Relaxed point defects in MgCd3Te4 (R3m)

Each is one defect in a periodic cell, named by the atoms that it adds and removes. Nearby atoms may have rearranged, and its site needn't be the most stable one. Unless it was free, the lattice is the bulk crystal's, which may come from another functional.

One interstitial H atom (Cd12HMg4Te16, net moment 1 μB), relaxed in r2SCAN with the lattice free:
33
Lattice="-4.6268 -8.0139 0 -4.6268 8.0139 0 0 -21.3703 -15.29" pbc="T T T"
Te -4.598 -21.306 -12.529
Te -6.868 -17.373 -12.529
Te -2.327 -17.373 -12.529
Te -4.598 -13.341 -12.486
Cd -4.598 -24.026 -11.747
Cd -6.917 -20.023 -11.507
Cd -2.279 -20.023 -11.507
Cd -4.598 -16.006 -11.507
H -4.598 -7.999 -9.914
Te -4.598 -16.018 -8.634
Te -6.916 -12.003 -8.634
Te -2.279 -12.003 -8.634
Te -4.598 -7.999 -7.913
Cd -9.225 -10.67 -7.611
Cd -6.797 -14.611 -7.531
Cd -2.398 -14.611 -7.531
Cd -4.598 -10.801 -7.531
Te -4.598 -2.656 -4.767
Te -4.598 -10.714 -4.686
Te -6.949 -6.641 -4.686
Te -2.246 -6.641 -4.686
Cd -6.909 -9.333 -3.778
Cd -4.598 -5.33 -3.778
Cd -6.913 -1.319 -3.778
Cd -4.598 2.687 -3.653
Te -4.598 -5.327 -0.919
Te -6.911 -1.32 -0.919
Te -2.284 -1.32 -0.919
Te -4.598 2.687 -0.852
Mg -6.911 -3.991 -0.033
Mg -2.285 -3.991 -0.033
Mg -9.225 0.015 -0.022
Mg -4.598 0.015 -0.033
